Relaxed structures from a DFT study of TiF2 adsorbed on N/Ti-terminated TiN(100)

They can include metastable forms and reference structures, such as a clean host or a free molecule. Learned potentials proposed many of the starting structures, and made any amorphous part.

A slab (F2N48Ti49), relaxed in rev-vdW-DF2 with the first 48 atoms held:
99
Lattice="10.7848 0 0 -4.148 9.9552 0 0 0 22.5" pbc="T T F"
N 0.01 0 6
Ti 2.084 0.415 6
N 4.158 0.83 6
Ti 6.232 1.244 6
N 8.306 1.659 6
Ti -0.405 2.074 6
N 1.669 2.489 6
Ti 3.743 2.904 6
N 5.817 3.318 6
Ti 7.891 3.733 6
N -0.82 4.148 6
Ti 1.254 4.563 6
N 3.328 4.978 6
Ti 5.402 5.392 6
N 7.476 5.807 6
Ti -1.234 6.222 6
N 0.84 6.637 6
Ti 2.914 7.052 6
N 4.988 7.466 6
Ti 7.062 7.881 6
N -1.649 8.296 6
Ti 0.425 8.711 6
N 2.499 9.126 6
Ti 4.573 9.54 6
Ti 0.01 0 8.115
N 2.084 0.415 8.115
Ti 4.158 0.83 8.115
N 6.232 1.244 8.115
Ti 8.306 1.659 8.115
N -0.405 2.074 8.115
Ti 1.669 2.489 8.115
N 3.743 2.904 8.115
Ti 5.817 3.318 8.115
N 7.891 3.733 8.115
Ti -0.82 4.148 8.115
N 1.254 4.563 8.115
Ti 3.328 4.978 8.115
N 5.402 5.392 8.115
Ti 7.476 5.807 8.115
N -1.234 6.222 8.115
Ti 0.84 6.637 8.115
N 2.914 7.052 8.115
Ti 4.988 7.466 8.115
N 7.062 7.881 8.115
Ti -1.649 8.296 8.115
N 0.425 8.711 8.115
Ti 2.499 9.126 8.115
N 4.573 9.54 8.115
N 0.009 0 10.239
Ti 2.087 0.413 10.21
N 4.158 0.83 10.241
Ti 6.234 1.225 10.225
N 8.306 1.66 10.239
Ti -0.405 2.074 10.21
N 1.669 2.488 10.239
Ti 3.741 2.923 10.225
N 5.818 3.318 10.241
Ti 7.888 3.736 10.21
N -0.819 4.148 10.239
Ti 1.267 4.577 10.226
Ti 5.382 5.406 10.227
N 7.474 5.805 10.24
Ti -1.227 6.225 10.219
N 0.84 6.637 10.247
N 4.987 7.466 10.247
Ti 7.054 7.878 10.219
N -1.647 8.298 10.24
Ti 0.446 8.697 10.227
Ti 4.56 9.526 10.226
N 3.33 4.978 10.253
Ti 2.914 7.052 10.308
N 2.497 9.125 10.253
Ti 0.017 0.019 12.23
Ti 4.14 0.838 12.23
Ti 8.32 1.667 12.23
Ti 1.655 2.482 12.23
Ti 5.836 3.31 12.23
Ti -0.827 4.129 12.23
Ti 7.487 5.794 12.232
Ti -1.659 8.31 12.232
Ti 3.349 4.881 12.322
Ti 0.747 6.615 12.294
Ti 5.08 7.488 12.294
Ti 2.479 9.223 12.322
N 2.082 0.415 12.378
N 6.231 1.264 12.382
N -0.405 2.074 12.381
N 3.744 2.884 12.382
N 7.893 3.733 12.379
N 1.238 4.545 12.361
N 5.422 5.384 12.36
N -1.245 6.218 12.393
N 2.914 7.052 12.365
N 7.073 7.886 12.393
N 0.406 8.72 12.36
N 4.589 9.559 12.361
Ti 2.914 7.052 14.221
F 3.28 5.215 14.524
F 2.548 8.889 14.524

A slab (F2N48Ti49), relaxed in rev-vdW-DF2 with the first 48 atoms held:
99
Lattice="10.7848 0 0 -4.148 9.9552 0 0 0 22.5" pbc="T T F"
N 0.01 0 6
Ti 2.084 0.415 6
N 4.158 0.83 6
Ti 6.232 1.244 6
N 8.306 1.659 6
Ti -0.405 2.074 6
N 1.669 2.489 6
Ti 3.743 2.904 6
N 5.817 3.318 6
Ti 7.891 3.733 6
N -0.82 4.148 6
Ti 1.254 4.563 6
N 3.328 4.978 6
Ti 5.402 5.392 6
N 7.476 5.807 6
Ti -1.234 6.222 6
N 0.84 6.637 6
Ti 2.914 7.052 6
N 4.988 7.466 6
Ti 7.062 7.881 6
N -1.649 8.296 6
Ti 0.425 8.711 6
N 2.499 9.126 6
Ti 4.573 9.54 6
Ti 0.01 0 8.115
N 2.084 0.415 8.115
Ti 4.158 0.83 8.115
N 6.232 1.244 8.115
Ti 8.306 1.659 8.115
N -0.405 2.074 8.115
Ti 1.669 2.489 8.115
N 3.743 2.904 8.115
Ti 5.817 3.318 8.115
N 7.891 3.733 8.115
Ti -0.82 4.148 8.115
N 1.254 4.563 8.115
Ti 3.328 4.978 8.115
N 5.402 5.392 8.115
Ti 7.476 5.807 8.115
N -1.234 6.222 8.115
Ti 0.84 6.637 8.115
N 2.914 7.052 8.115
Ti 4.988 7.466 8.115
N 7.062 7.881 8.115
Ti -1.649 8.296 8.115
N 0.425 8.711 8.115
Ti 2.499 9.126 8.115
N 4.573 9.54 8.115
N 0.012 0 10.245
Ti 2.064 0.408 10.227
N 4.158 0.829 10.242
Ti 6.257 1.237 10.223
N 8.305 1.661 10.245
Ti -0.421 2.05 10.241
N 1.668 2.49 10.241
Ti 3.75 2.904 10.208
N 5.817 3.316 10.239
Ti 7.893 3.712 10.227
N -0.819 4.148 10.241
Ti 1.256 4.565 10.207
N 3.328 4.974 10.235
Ti 5.399 5.396 10.213
N 7.476 5.807 10.242
Ti -1.237 6.229 10.208
N 0.836 6.635 10.235
Ti 2.915 7.054 10.217
Ti 7.045 7.902 10.223
N -1.651 8.296 10.239
Ti 0.429 8.709 10.213
N 4.986 7.471 10.259
N 2.504 9.126 10.259
Ti 4.585 9.559 10.349
Ti 4.153 0.839 12.229
Ti 1.675 2.508 12.229
Ti 5.795 3.329 12.228
Ti -0.805 4.161 12.229
Ti 3.313 4.967 12.227
Ti 7.487 5.807 12.229
Ti 0.836 6.619 12.227
Ti -1.631 8.28 12.228
Ti 0.116 0.005 12.314
Ti 8.27 1.759 12.314
Ti 4.972 7.375 12.277
Ti 2.42 9.076 12.277
N 2.118 0.42 12.37
N 6.218 1.246 12.358
N -0.38 2.111 12.367
N 3.743 2.901 12.378
N 7.883 3.767 12.37
N 1.253 4.561 12.379
N 5.396 5.387 12.387
N -1.236 6.221 12.378
N 2.898 7.028 12.365
N 7.068 7.869 12.359
N 0.422 8.703 12.387
N 4.577 9.546 12.444
Ti 4.811 9.903 14.277
F 8.095 1.577 14.562
F 6.648 9.729 14.56
